Relaxed surfaces of Ta2Pd3Te5 (Pnma)

Miller indices refer to the conventional cell with roughly a = 13.9 Å, b = 3.7 Å, c = 18.6 Å. A slab's termination, or an adsorbate's site, needn't be the most stable one. Unless it was free, the lattice is the bulk crystal's, which may come from another functional.

A (100) slab (12 Pd, 8 Ta and 20 Te atoms), relaxed in RPBE:
40
Lattice="3.697 0 0 0 18.6715 0 0 0 26.2591" pbc="T T F"
Te 0.924 2.754 5.965
Te 0.924 17.519 5.965
Te 2.773 6.857 6.135
Te 2.773 13.416 6.135
Te 0.924 10.137 6.556
Pd 0.924 5.132 7.207
Pd 0.924 15.141 7.207
Pd 0.924 0.801 7.772
Ta 2.773 3.151 8.142
Ta 2.773 17.122 8.142
Ta 0.924 7.786 8.151
Ta 0.924 12.487 8.151
Pd 2.773 10.137 8.52
Pd 2.773 5.805 9.086
Pd 2.773 14.468 9.086
Te 2.773 0.801 9.737
Te 0.924 4.08 10.158
Te 0.924 16.193 10.158
Te 2.773 8.184 10.327
Te 2.773 12.09 10.328
Te 0.924 6.582 15.931
Te 0.924 10.488 15.932
Te 2.773 2.479 16.101
Te 2.773 14.591 16.101
Te 0.924 17.871 16.522
Pd 0.924 4.203 17.173
Pd 0.924 12.866 17.173
Pd 0.924 8.535 17.739
Ta 0.924 1.549 18.117
Ta 2.773 6.185 18.108
Ta 2.773 10.885 18.108
Ta 0.924 15.52 18.117
Pd 2.773 17.871 18.487
Pd 2.773 3.531 19.052
Pd 2.773 13.539 19.052
Te 2.773 8.535 19.704
Te 0.924 5.255 20.124
Te 0.924 11.814 20.124
Te 2.773 1.153 20.294
Te 2.773 15.917 20.294

A (100) slab with H added as an adsorbate (1 H, 24 Pd, 16 Ta and 40 Te atoms), relaxed in RPBE with the first 40 atoms held:
81
Lattice="7.3941 0 0 0 18.6715 0 0 0 26.2591" pbc="T T F"
Te 0.924 2.754 4.715
Te 4.621 2.754 4.715
Te 0.924 17.519 4.715
Te 4.621 17.519 4.715
Te 2.773 6.857 4.885
Te 6.47 6.857 4.885
Te 2.773 13.416 4.885
Te 6.47 13.416 4.885
Te 0.924 10.137 5.306
Te 4.621 10.137 5.306
Pd 0.924 5.132 5.957
Pd 4.621 5.132 5.957
Pd 0.924 15.141 5.957
Pd 4.621 15.141 5.957
Pd 0.924 0.801 6.522
Pd 4.621 0.801 6.522
Ta 2.773 3.151 6.892
Ta 6.47 3.151 6.892
Ta 0.924 7.786 6.901
Ta 4.621 7.786 6.901
Ta 0.924 12.487 6.901
Ta 4.621 12.487 6.901
Ta 2.773 17.122 6.892
Ta 6.47 17.122 6.892
Pd 2.773 10.137 7.27
Pd 6.47 10.137 7.27
Pd 2.773 5.805 7.836
Pd 6.47 5.805 7.836
Pd 2.773 14.468 7.836
Pd 6.47 14.468 7.836
Te 2.773 0.801 8.487
Te 6.47 0.801 8.487
Te 0.924 4.08 8.908
Te 4.621 4.08 8.908
Te 0.924 16.193 8.908
Te 4.621 16.193 8.908
Te 2.773 8.184 9.077
Te 6.47 8.184 9.077
Te 2.773 12.09 9.078
Te 6.47 12.09 9.078
Te 6.47 2.469 14.439
Te 0.914 6.65 14.407
Te 4.631 6.65 14.407
Te 0.935 10.465 14.423
Te 4.61 10.465 14.423
Te 2.773 2.516 14.453
Te 6.47 14.544 14.5
Te 2.773 14.589 14.451
Te 0.929 17.866 14.842
Te 4.616 17.866 14.842
Pd 0.9 4.205 15.537
Pd 4.645 4.205 15.537
Pd 0.973 12.864 15.581
Pd 4.573 12.864 15.581
Pd 0.985 8.569 16.293
Pd 4.561 8.569 16.293
Ta 0.922 1.539 16.45
Ta 4.624 1.539 16.45
Ta 2.773 6.133 16.519
Ta 0.946 15.536 16.475
Ta 4.599 15.536 16.475
Ta 6.47 6.177 16.556
Ta 6.47 10.888 16.56
Ta 2.773 10.881 16.676
Pd 2.773 17.886 16.81
Pd 6.47 17.868 16.8
Pd 2.773 3.511 17.402
Pd 6.47 3.498 17.416
Pd 6.47 13.578 17.394
Pd 2.773 13.567 17.497
Te 6.47 8.528 18.171
Te 2.773 8.259 18.284
H 2.773 10.444 18.414
Te 0.913 5.176 18.538
Te 4.633 5.176 18.538
Te 2.773 1.139 18.635
Te 6.47 1.121 18.631
Te 0.872 11.934 18.578
Te 4.673 11.934 18.578
Te 6.47 15.948 18.638
Te 2.773 15.974 18.657

A (100) slab with H added as an adsorbate (1 H, 24 Pd, 16 Ta and 40 Te atoms), relaxed in RPBE with the first 40 atoms held:
81
Lattice="7.3941 0 0 0 18.6715 0 0 0 26.2591" pbc="T T F"
Te 0.924 2.754 4.715
Te 4.621 2.754 4.715
Te 0.924 17.519 4.715
Te 4.621 17.519 4.715
Te 2.773 6.857 4.885
Te 6.47 6.857 4.885
Te 2.773 13.416 4.885
Te 6.47 13.416 4.885
Te 0.924 10.137 5.306
Te 4.621 10.137 5.306
Pd 0.924 5.132 5.957
Pd 4.621 5.132 5.957
Pd 0.924 15.141 5.957
Pd 4.621 15.141 5.957
Pd 0.924 0.801 6.522
Pd 4.621 0.801 6.522
Ta 2.773 3.151 6.892
Ta 6.47 3.151 6.892
Ta 0.924 7.786 6.901
Ta 4.621 7.786 6.901
Ta 0.924 12.487 6.901
Ta 4.621 12.487 6.901
Ta 2.773 17.122 6.892
Ta 6.47 17.122 6.892
Pd 2.773 10.137 7.27
Pd 6.47 10.137 7.27
Pd 2.773 5.805 7.836
Pd 6.47 5.805 7.836
Pd 2.773 14.468 7.836
Pd 6.47 14.468 7.836
Te 2.773 0.801 8.487
Te 6.47 0.801 8.487
Te 0.924 4.08 8.908
Te 4.621 4.08 8.908
Te 0.924 16.193 8.908
Te 4.621 16.193 8.908
Te 2.773 8.184 9.077
Te 6.47 8.184 9.077
Te 2.773 12.09 9.078
Te 6.47 12.09 9.078
Te 0.924 6.562 14.372
Te 4.621 6.586 14.392
Te 0.924 10.451 14.436
Te 4.621 10.488 14.443
Te 2.779 2.45 14.497
Te 6.464 2.45 14.497
Te 2.79 14.55 14.562
Te 6.453 14.55 14.562
Te 4.621 17.823 14.946
Te 0.924 17.875 14.875
Pd 0.924 4.165 15.579
Pd 4.621 4.175 15.581
Pd 0.924 12.821 15.605
Pd 4.621 12.847 15.731
Pd 0.924 8.475 16.219
Pd 4.621 8.522 16.23
Ta 0.924 1.528 16.509
Ta 4.621 1.522 16.517
Ta 2.771 6.14 16.546
Ta 6.471 6.14 16.546
Ta 0.924 15.568 16.52
Ta 2.761 10.812 16.625
Ta 6.482 10.812 16.625
Ta 4.621 15.5 16.582
Pd 2.746 17.844 16.878
Pd 6.497 17.844 16.878
H 0.924 13.784 17.315
Pd 2.774 3.494 17.461
Pd 6.469 3.494 17.461
Pd 2.707 13.45 17.633
Pd 6.535 13.45 17.633
Te 2.772 8.456 18.194
Te 6.47 8.456 18.194
Te 0.924 5.193 18.557
Te 4.621 5.2 18.556
Te 4.621 11.825 18.628
Te 2.772 1.115 18.691
Te 6.471 1.115 18.691
Te 0.924 11.537 18.727
Te 2.775 15.93 18.725
Te 6.468 15.93 18.725

A (100) slab with H added as an adsorbate (1 H, 24 Pd, 16 Ta and 40 Te atoms), relaxed in RPBE with the first 40 atoms held:
81
Lattice="7.3941 0 0 0 18.6715 0 0 0 26.2591" pbc="T T F"
Te 0.924 2.754 4.715
Te 4.621 2.754 4.715
Te 0.924 17.519 4.715
Te 4.621 17.519 4.715
Te 2.773 6.857 4.885
Te 6.47 6.857 4.885
Te 2.773 13.416 4.885
Te 6.47 13.416 4.885
Te 0.924 10.137 5.306
Te 4.621 10.137 5.306
Pd 0.924 5.132 5.957
Pd 4.621 5.132 5.957
Pd 0.924 15.141 5.957
Pd 4.621 15.141 5.957
Pd 0.924 0.801 6.522
Pd 4.621 0.801 6.522
Ta 2.773 3.151 6.892
Ta 6.47 3.151 6.892
Ta 0.924 7.786 6.901
Ta 4.621 7.786 6.901
Ta 0.924 12.487 6.901
Ta 4.621 12.487 6.901
Ta 2.773 17.122 6.892
Ta 6.47 17.122 6.892
Pd 2.773 10.137 7.27
Pd 6.47 10.137 7.27
Pd 2.773 5.805 7.836
Pd 6.47 5.805 7.836
Pd 2.773 14.468 7.836
Pd 6.47 14.468 7.836
Te 2.773 0.801 8.487
Te 6.47 0.801 8.487
Te 0.924 4.08 8.908
Te 4.621 4.08 8.908
Te 0.924 16.193 8.908
Te 4.621 16.193 8.908
Te 2.773 8.184 9.077
Te 6.47 8.184 9.077
Te 2.773 12.09 9.078
Te 6.47 12.09 9.078
Te 4.426 6.61 14.67
Te 0.767 6.674 14.734
Te 0.765 10.599 14.731
Te 4.424 10.661 14.67
Te 2.596 2.549 14.912
Te 6.297 2.582 14.925
Te 2.594 14.724 14.91
Te 6.296 14.692 14.922
Te 0.745 17.974 15.337
Te 4.442 17.972 15.346
Pd 0.768 4.308 15.969
Pd 4.423 4.288 15.988
Pd 0.766 12.966 15.964
Pd 4.422 12.986 15.983
Pd 4.571 8.636 16.353
Pd 0.777 8.637 16.549
Ta 0.75 1.645 16.93
Ta 4.44 1.642 16.941
Ta 2.598 6.285 16.908
Ta 6.271 6.294 16.875
Ta 2.597 10.989 16.906
Ta 6.27 10.979 16.872
Ta 0.749 15.63 16.926
Ta 4.44 15.631 16.938
Pd 2.59 17.974 17.311
Pd 6.293 17.974 17.31
Pd 6.309 13.627 17.848
Pd 2.576 3.642 17.878
Pd 6.309 3.647 17.853
Pd 2.574 13.632 17.872
Te 6.208 8.637 18.449
Te 2.684 8.637 18.591
Te 4.449 5.339 18.916
Te 0.75 5.405 18.914
Te 0.75 11.869 18.912
Te 4.448 11.934 18.912
Te 2.593 1.259 19.114
Te 6.295 1.267 19.108
Te 2.593 16.014 19.11
Te 6.294 16.007 19.105
H 1.221 8.636 19.549

A (100) slab with H added as an adsorbate (1 H, 24 Pd, 16 Ta and 40 Te atoms), relaxed in RPBE with the first 40 atoms held:
81
Lattice="7.3941 0 0 0 18.6715 0 0 0 26.2591" pbc="T T F"
Te 0.924 2.754 4.715
Te 4.621 2.754 4.715
Te 0.924 17.519 4.715
Te 4.621 17.519 4.715
Te 2.773 6.857 4.885
Te 6.47 6.857 4.885
Te 2.773 13.416 4.885
Te 6.47 13.416 4.885
Te 0.924 10.137 5.306
Te 4.621 10.137 5.306
Pd 0.924 5.132 5.957
Pd 4.621 5.132 5.957
Pd 0.924 15.141 5.957
Pd 4.621 15.141 5.957
Pd 0.924 0.801 6.522
Pd 4.621 0.801 6.522
Ta 2.773 3.151 6.892
Ta 6.47 3.151 6.892
Ta 0.924 7.786 6.901
Ta 4.621 7.786 6.901
Ta 0.924 12.487 6.901
Ta 4.621 12.487 6.901
Ta 2.773 17.122 6.892
Ta 6.47 17.122 6.892
Pd 2.773 10.137 7.27
Pd 6.47 10.137 7.27
Pd 2.773 5.805 7.836
Pd 6.47 5.805 7.836
Pd 2.773 14.468 7.836
Pd 6.47 14.468 7.836
Te 2.773 0.801 8.487
Te 6.47 0.801 8.487
Te 0.924 4.08 8.908
Te 4.621 4.08 8.908
Te 0.924 16.193 8.908
Te 4.621 16.193 8.908
Te 2.773 8.184 9.077
Te 6.47 8.184 9.077
Te 2.773 12.09 9.078
Te 6.47 12.09 9.078
Te 0.924 6.715 14.632
Te 4.621 6.729 14.62
Te 4.621 10.646 14.62
Te 0.924 10.66 14.632
Te 2.759 2.595 14.871
Te 6.483 2.595 14.871
Te 2.76 14.779 14.872
Te 6.483 14.779 14.872
Te 4.621 18.021 15.147
Te 0.924 18.024 15.511
Pd 0.924 4.345 15.914
Pd 4.621 4.352 15.867
Pd 0.924 13.031 15.915
Pd 4.621 13.023 15.869
Pd 0.924 8.687 16.421
Pd 4.621 8.688 16.42
Ta 2.782 6.351 16.803
Ta 6.461 6.351 16.803
Ta 2.781 11.022 16.803
Ta 6.461 11.022 16.803
Ta 4.621 1.725 16.871
Ta 4.621 15.647 16.872
Ta 0.924 1.74 16.952
Ta 0.924 15.635 16.953
Pd 2.987 18.024 17.356
Pd 6.255 18.024 17.356
Pd 2.802 3.718 17.788
Pd 6.44 3.718 17.788
Pd 2.801 13.657 17.79
Pd 6.441 13.657 17.79
H 4.621 18.025 18.007
Te 2.772 8.687 18.395
Te 6.471 8.687 18.395
Te 0.924 5.435 18.821
Te 4.621 5.465 18.847
Te 0.924 11.938 18.822
Te 4.621 11.907 18.847
Te 2.767 1.391 19.104
Te 6.476 1.391 19.104
Te 2.768 15.983 19.104
Te 6.475 15.983 19.104

A (100) slab (24 Pd, 16 Ta and 40 Te atoms), relaxed in RPBE with the first 40 atoms held:
80
Lattice="7.3941 0 0 0 18.6715 0 0 0 26.2591" pbc="T T F"
Te 0.924 2.754 4.715
Te 4.621 2.754 4.715
Te 0.924 17.519 4.715
Te 4.621 17.519 4.715
Te 2.773 6.857 4.885
Te 6.47 6.857 4.885
Te 2.773 13.416 4.885
Te 6.47 13.416 4.885
Te 0.924 10.137 5.306
Te 4.621 10.137 5.306
Pd 0.924 5.132 5.957
Pd 4.621 5.132 5.957
Pd 0.924 15.141 5.957
Pd 4.621 15.141 5.957
Pd 0.924 0.801 6.522
Pd 4.621 0.801 6.522
Ta 2.773 3.151 6.892
Ta 6.47 3.151 6.892
Ta 0.924 7.786 6.901
Ta 4.621 7.786 6.901
Ta 0.924 12.487 6.901
Ta 4.621 12.487 6.901
Ta 2.773 17.122 6.892
Ta 6.47 17.122 6.892
Pd 2.773 10.137 7.27
Pd 6.47 10.137 7.27
Pd 2.773 5.805 7.836
Pd 6.47 5.805 7.836
Pd 2.773 14.468 7.836
Pd 6.47 14.468 7.836
Te 2.773 0.801 8.487
Te 6.47 0.801 8.487
Te 0.924 4.08 8.908
Te 4.621 4.08 8.908
Te 0.924 16.193 8.908
Te 4.621 16.193 8.908
Te 2.773 8.184 9.077
Te 6.47 8.184 9.077
Te 2.773 12.09 9.078
Te 6.47 12.09 9.078
Te 0.924 6.719 14.367
Te 4.621 6.719 14.367
Te 0.924 10.627 14.369
Te 4.622 10.627 14.369
Te 2.773 2.617 14.54
Te 6.47 2.617 14.539
Te 2.773 14.729 14.54
Te 6.47 14.729 14.54
Te 0.924 18.009 14.961
Te 4.621 18.009 14.961
Pd 0.924 4.341 15.61
Pd 4.622 4.341 15.61
Pd 0.924 13.004 15.611
Pd 4.621 13.004 15.611
Pd 0.925 8.672 16.174
Pd 4.621 8.672 16.174
Ta 2.773 6.323 16.544
Ta 6.47 6.322 16.545
Ta 2.773 11.024 16.545
Ta 6.47 11.024 16.546
Ta 0.924 1.688 16.555
Ta 4.621 1.688 16.555
Ta 0.924 15.658 16.556
Ta 4.622 15.658 16.556
Pd 2.773 18.008 16.926
Pd 6.47 18.009 16.926
Pd 2.773 3.668 17.489
Pd 6.47 3.669 17.489
Pd 2.773 13.677 17.49
Pd 6.47 13.678 17.49
Te 2.773 8.673 18.139
Te 6.47 8.674 18.138
Te 0.925 5.393 18.56
Te 4.621 5.393 18.56
Te 0.924 11.953 18.561
Te 4.621 11.953 18.561
Te 2.773 1.291 18.732
Te 6.47 1.291 18.732
Te 2.773 16.055 18.733
Te 6.47 16.056 18.733

A (100) slab with O2H added as an adsorbate (1 H, 2 O, 24 Pd, 16 Ta and 40 Te atoms), relaxed in RPBE with the first 40 atoms held:
83
Lattice="7.3941 0 0 0 18.6715 0 0 0 26.2591" pbc="T T F"
Te 0.924 2.754 4.715
Te 4.621 2.754 4.715
Te 0.924 17.519 4.715
Te 4.621 17.519 4.715
Te 2.773 6.857 4.885
Te 6.47 6.857 4.885
Te 2.773 13.416 4.885
Te 6.47 13.416 4.885
Te 0.924 10.137 5.306
Te 4.621 10.137 5.306
Pd 0.924 5.132 5.957
Pd 4.621 5.132 5.957
Pd 0.924 15.141 5.957
Pd 4.621 15.141 5.957
Pd 0.924 0.801 6.522
Pd 4.621 0.801 6.522
Ta 2.773 3.151 6.892
Ta 6.47 3.151 6.892
Ta 0.924 7.786 6.901
Ta 4.621 7.786 6.901
Ta 0.924 12.487 6.901
Ta 4.621 12.487 6.901
Ta 2.773 17.122 6.892
Ta 6.47 17.122 6.892
Pd 2.773 10.137 7.27
Pd 6.47 10.137 7.27
Pd 2.773 5.805 7.836
Pd 6.47 5.805 7.836
Pd 2.773 14.468 7.836
Pd 6.47 14.468 7.836
Te 2.773 0.801 8.487
Te 6.47 0.801 8.487
Te 0.924 4.08 8.908
Te 4.621 4.08 8.908
Te 0.924 16.193 8.908
Te 4.621 16.193 8.908
Te 2.773 8.184 9.077
Te 6.47 8.184 9.077
Te 2.773 12.09 9.078
Te 6.47 12.09 9.078
Te 4.539 6.543 14.362
Te 4.54 10.57 14.367
Te 0.868 6.626 14.457
Te 0.867 10.487 14.461
Te 2.698 2.486 14.586
Te 6.41 2.499 14.592
Te 2.699 14.621 14.593
Te 6.41 14.61 14.597
Te 0.853 17.89 15.014
Te 4.55 17.89 15.01
Pd 0.864 4.235 15.66
Pd 4.543 4.211 15.66
Pd 0.862 12.876 15.669
Pd 4.545 12.899 15.665
Pd 4.612 8.555 16.091
Pd 0.878 8.556 16.339
Ta 0.857 1.569 16.603
Ta 4.551 1.565 16.606
Ta 2.72 6.204 16.602
Ta 6.37 6.209 16.582
Ta 2.722 10.901 16.608
Ta 6.368 10.896 16.59
Ta 0.857 15.543 16.608
Ta 4.552 15.547 16.608
Pd 2.704 17.891 16.978
Pd 6.397 17.892 16.978
Pd 2.695 3.547 17.543
Pd 6.411 3.55 17.532
Pd 2.699 13.563 17.549
Pd 6.407 13.561 17.541
Te 2.854 8.547 18.23
Te 6.276 8.546 18.177
Te 4.558 5.236 18.616
Te 0.858 5.299 18.599
Te 0.86 11.819 18.603
Te 4.556 11.869 18.623
Te 2.706 1.171 18.784
Te 6.404 1.176 18.782
Te 2.707 15.942 18.787
Te 6.404 15.939 18.786
O 1.15 8.539 19.771
O 1.61 8.255 21.125
H 1.673 9.156 21.499
